Relaxed surfaces of SrCa2AlFO4 (I4/mcm)

Miller indices refer to the conventional cell with roughly a = 6.5 Å, c = 10.8 Å. A slab's termination, or an adsorbate's site, needn't be the most stable one. Unless it was free, the lattice is the bulk crystal's, which may come from another functional.

A (101) slab (8 Al, 16 Ca, 8 F, 32 O and 8 Sr atoms), relaxed in r2SCAN:
72
Lattice="7.087 0 0 -1.1685 11.5217 0 0 0 26.5417" pbc="T T F"
F 3.008 9.616 7.897
O 0.738 1.256 8.024
O 3.803 6.864 8.032
Ca 1.791 7.853 8.508
Ca 5.789 1.949 8.656
O 4.463 3.926 8.839
O 0.199 9.74 8.87
Al 3.6 5.491 9.041
Al -0.517 11.358 9.044
Sr 4.982 8.648 9.055
Sr 2.105 2.744 9.238
O 1.8 5.315 9.268
O 4.812 11.275 9.424
Ca 2.495 10.85 9.632
Ca -0.505 5.148 9.687
F -0.099 7.295 10.245
F 4.077 1.552 10.312
O 1.548 0.27 10.543
O -0.267 2.858 10.455
O 2.613 8.528 10.54
O 4.393 5.894 10.618
Ca 0.437 9.439 11.342
Ca 4.593 3.686 11.417
O 2.328 3.497 11.706
O 5.262 9.241 11.673
Sr 2.108 6.227 11.834
Sr 6.242 0.427 11.865
Al 0.583 3.383 11.924
Al 3.523 9.114 11.942
O -0.261 4.923 12.066
O 2.709 10.665 12.095
Ca 2.652 1.043 12.338
Ca 5.572 6.834 12.322
O 4.717 2.247 13.221
O 0.561 8.029 13.19
F -0.02 10.932 13.228
O 0.58 2.313 13.321
F 4.147 5.15 13.314
O 3.567 8.054 13.352
Ca 2.644 3.517 14.203
Ca 5.643 9.248 14.22
O 1.418 5.417 14.446
O 4.389 11.159 14.475
Al 4.713 1.177 14.617
Al 0.605 6.968 14.599
Sr 6.141 4.133 14.677
Sr 2.02 9.855 14.707
O 2.968 1.063 14.835
O 5.953 6.841 14.869
Ca 0.703 0.874 15.124
Ca 3.691 6.644 15.2
O -0.266 10.188 15.923
O 3.748 4.291 15.999
O 1.515 7.554 16.002
O 5.563 1.702 16.087
F 1.22 3.008 16.229
F 4.227 8.788 16.297
Ca 1.633 5.233 16.91
Ca 4.633 10.935 16.855
O 6.403 4.808 17.117
Sr 3.192 1.816 17.304
O 2.328 10.767 17.274
Al 4.645 4.724 17.497
Sr 6.233 7.435 17.487
Al 0.528 10.591 17.501
O 0.834 0.635 17.703
O 3.929 6.342 17.672
Ca 6.594 2.611 17.886
Ca 2.337 8.229 18.033
O 4.558 3.304 18.518
O 0.324 9.219 18.509
F 1.12 6.466 18.645

A (101) slab (4 Al, 8 Ca, 4 F, 16 O and 4 Sr atoms), relaxed in r2SCAN with the first 13 atoms held:
36
Lattice="6.4765 0 0 -3.2382 6.3039 0 0 0 26.2705" pbc="T T F"
Ca -2.149 5.2 11.145
O 5.535 0.145 12.065
O 4.18 2.832 12.094
F 0 4.641 12.079
Ca 2.149 4.081 13.014
O 0.941 2.135 13.257
Al 0 0.657 13.469
Sr 3.238 0.657 13.469
O -2.297 5.482 13.68
Ca -1.089 3.537 13.923
O 0.941 4.786 14.844
O 5.535 1.168 14.872
F 3.238 2.977 14.858
O 1.048 5.393 7.737
O 1.191 2.49 7.873
Al 0.31 3.919 8.11
Sr 3.246 3.977 8.143
Ca 2.293 0.602 8.446
O -0.969 4.365 9.168
O 4.061 1.857 9.261
F -3.076 6.213 9.263
Ca 1.196 5.864 10.23
O 2.237 3.785 10.406
Al 3.2 2.318 10.726
O 2.285 0.811 10.841
Sr -0.049 2.277 10.823
O 2.152 0.423 15.904
Ca 1.147 2.446 15.934
Al -0.051 5.34 16.233
O -1.001 3.884 16.368
Sr 3.125 5.178 16.425
Ca 4.544 1.92 16.77
O 2.658 2.839 17.587
O 0.845 6.019 17.571
F 0.133 1.125 17.708
Ca 2.249 0.904 18.315

A (112) slab (6 Al, 12 Ca, 6 F, 24 O and 6 Sr atoms), relaxed in r2SCAN with the first 22 atoms held:
54
Lattice="7.087 0 0 0 9.1591 0 0 0 25.885" pbc="T T F"
F 1.168 0 11.195
Al 4.712 2.29 11.195
F 1.168 4.58 11.195
Al 4.712 6.869 11.195
O 2.967 6.869 11.462
Ca 0.684 6.869 11.767
O 5.597 5.538 11.944
O 5.597 8.201 11.944
Sr 3.232 0 12.943
Ca 6.776 0.75 12.943
O 1.728 2.29 12.925
Ca 6.776 3.83 12.943
Sr 3.232 4.58 12.943
O 4.737 2.29 12.96
O 0.868 5.538 13.941
O 0.868 8.201 13.941
Ca 5.781 6.869 14.118
O 3.498 6.869 14.424
F 5.296 0 14.69
Al 1.753 2.29 14.69
F 5.296 4.58 14.69
Al 1.753 6.869 14.69
F 4.156 0.136 7.862
O 5.894 2.851 7.856
Al 0.434 2.4 8.019
Ca 3.775 2.251 8.327
O 1.627 3.568 8.435
O 1.11 0.897 8.46
Sr 6.19 8.774 9.277
O 4.65 6.749 9.433
O 0.799 6.851 9.45
Ca 2.572 8.452 9.366
Sr 6.249 4.829 9.466
Ca 2.59 5.377 9.534
O 3.854 3.633 10.395
O 3.74 1 10.462
Ca 1.651 2.257 10.676
O 6.454 2.323 10.898
O 0.011 2.323 14.988
Ca 4.814 2.257 15.209
O 2.725 1 15.423
O 2.61 3.633 15.49
Sr 0.216 4.829 16.419
Ca 3.875 5.377 16.351
O 5.665 6.851 16.435
O 1.815 6.749 16.452
Ca 3.893 8.452 16.519
Sr 0.274 8.774 16.608
O 5.354 0.897 17.425
O 4.837 3.568 17.45
Ca 2.69 2.251 17.558
Al 6.031 2.4 17.867
F 2.309 0.136 18.023
O 0.57 2.851 18.029

A (100) slab (8 Al, 16 Ca, 8 F, 32 O and 8 Sr atoms), relaxed in r2SCAN:
72
Lattice="6.4765 0 0 0 10.8173 0 0 0 29.413" pbc="T T F"
Ca 5.165 0 7.995
Ca 1.312 5.409 7.995
O 4.439 1.762 8.851
O 2.038 3.647 8.851
O 2.038 7.17 8.851
O 4.439 9.055 8.851
F 0.026 0 9.684
F 6.45 5.409 9.684
Al 3.238 2.704 9.762
Al 3.238 8.113 9.762
Sr 0 2.704 10.087
Sr 0 8.113 10.087
O 2.399 1.567 10.827
O 4.077 3.841 10.827
O 4.077 6.976 10.827
O 2.399 9.25 10.827
Ca 4.192 0 10.966
Ca 2.285 5.409 10.966
Ca 1.131 0 11.912
Ca 5.346 5.409 11.912
O 5.578 1.533 12.137
O 0.898 3.875 12.137
O 0.898 6.942 12.137
O 5.578 9.284 12.137
Sr 3.238 2.704 13.042
Sr 3.238 8.113 13.042
F 3.257 0 13.095
Al 0 2.704 13.134
F 3.22 5.409 13.095
Al 0 8.113 13.134
O 0.96 1.546 14.04
O 5.517 3.863 14.04
O 5.517 6.954 14.04
O 0.96 9.272 14.04
Ca 5.425 0 14.18
Ca 1.052 5.409 14.18
Ca 2.187 0 15.233
Ca 4.29 5.409 15.233
O 4.198 1.546 15.373
O 2.279 3.863 15.373
O 2.279 6.954 15.373
O 4.198 9.272 15.373
F 0.018 0 16.318
Al 3.238 2.704 16.279
F 6.458 5.409 16.318
Al 3.238 8.113 16.279
Sr 0 2.704 16.371
Sr 0 8.113 16.371
O 2.34 1.533 17.276
O 4.136 3.875 17.276
O 4.136 6.942 17.276
O 2.34 9.284 17.276
Ca 4.369 0 17.501
Ca 2.107 5.409 17.501
Ca 0.953 0 18.447
Ca 5.523 5.409 18.447
O 5.637 1.567 18.586
O 0.839 3.841 18.586
O 0.839 6.976 18.586
O 5.637 9.25 18.586
Sr 3.238 2.704 19.326
Sr 3.238 8.113 19.326
F 3.264 0 19.729
Al 0 2.704 19.651
F 3.212 5.409 19.729
Al 0 8.113 19.651
O 1.201 1.762 20.562
O 5.276 3.647 20.562
O 5.276 7.17 20.562
O 1.201 9.055 20.562
Ca 1.927 0 21.418
Ca 4.55 5.409 21.418

A (111) slab (10 Al, 20 Ca, 10 F, 40 O and 10 Sr atoms), relaxed in r2SCAN:
90
Lattice="9.1591 0 0 -4.5796 11.7468 0 0 0 25.943" pbc="T T F"
Sr 4.567 2.208 8.017
Al -2.306 8.362 8.054
O 6.609 0.882 8.193
F 4.501 4.692 8.206
Ca 2.264 5.04 8.198
O -0.835 9.185 8.28
O 5.465 9.312 8.318
O -2.437 6.709 8.357
F 0.113 5.158 8.699
Ca 3.866 10.837 8.836
O 2.37 3.043 8.917
Ca 0.74 10.708 8.873
Ca 6.941 4.786 9.385
O 2.314 9.115 9.351
O 3.614 0.508 9.457
O 0.862 0.417 9.681
Al 2.185 1.519 9.808
Al 6.909 1.572 9.807
Sr 0.141 7.509 9.839
Sr 4.479 7.581 9.833
Ca -2.314 10.354 10.142
O 5.535 2.686 10.167
O 2.415 6.006 10.162
O -1.031 2.71 10.354
O 6.887 0.068 10.724
Ca 0.695 4.013 10.831
Ca 3.837 4.04 10.892
F -0.003 9.993 10.934
O -2.272 8.178 11.044
F 4.571 9.935 10.981
O 5.553 5.502 11.315
O -0.957 5.527 11.384
O 2.279 2.204 11.454
Ca 2.303 9.693 11.558
Al -2.3 6.598 11.823
Sr 4.559 0.685 11.919
Al 2.335 6.552 11.884
Sr -0.021 0.697 11.984
Ca 6.883 3.484 12.265
O 0.991 7.63 12.271
O 3.654 7.618 12.345
O -2.252 11.01 12.436
O 2.315 4.955 12.602
Ca -0.76 9.065 12.946
F 0 3.195 12.972
F 4.58 3.195 12.972
Ca 5.339 9.073 12.997
O 6.844 1.436 13.341
O -2.327 7.128 13.507
O 0.926 10.52 13.598
Ca 2.277 2.906 13.678
O 3.589 10.507 13.672
Sr 0.021 5.694 13.959
Sr 4.6 5.706 14.024
Al -2.279 11.539 14.12
Al 2.245 11.586 14.059
Ca 2.277 8.445 14.385
O 6.881 4.187 14.489
O 0.957 0.864 14.559
O 3.606 0.888 14.628
O -2.308 9.96 14.899
F 4.583 8.145 15.009
F 0.008 8.202 14.962
Ca -0.695 2.378 15.112
Ca 5.322 2.35 15.051
O 2.272 6.323 15.219
O 1.031 3.681 15.589
O 6.744 0.385 15.781
O 3.624 3.705 15.776
Ca -2.266 7.783 15.801
Al 2.25 4.819 16.136
Al 6.974 4.871 16.135
Sr 0.101 10.557 16.11
Sr 4.439 10.628 16.104
O -0.862 5.973 16.262
O 5.545 5.882 16.486
Ca 2.218 1.605 16.558
O 2.266 9.023 16.592
O 6.789 3.348 17.026
Ca 0.713 7.3 17.107
Ca 3.839 7.43 17.07
F -0.113 1.232 17.244
O -0.886 8.826 17.625
O -2.142 11.429 17.586
Ca 6.895 1.351 17.745
F 4.658 1.698 17.737
O 2.55 5.509 17.75
O 5.415 8.953 17.663
Sr 4.592 4.183 17.926
Al -2.274 9.775 17.889
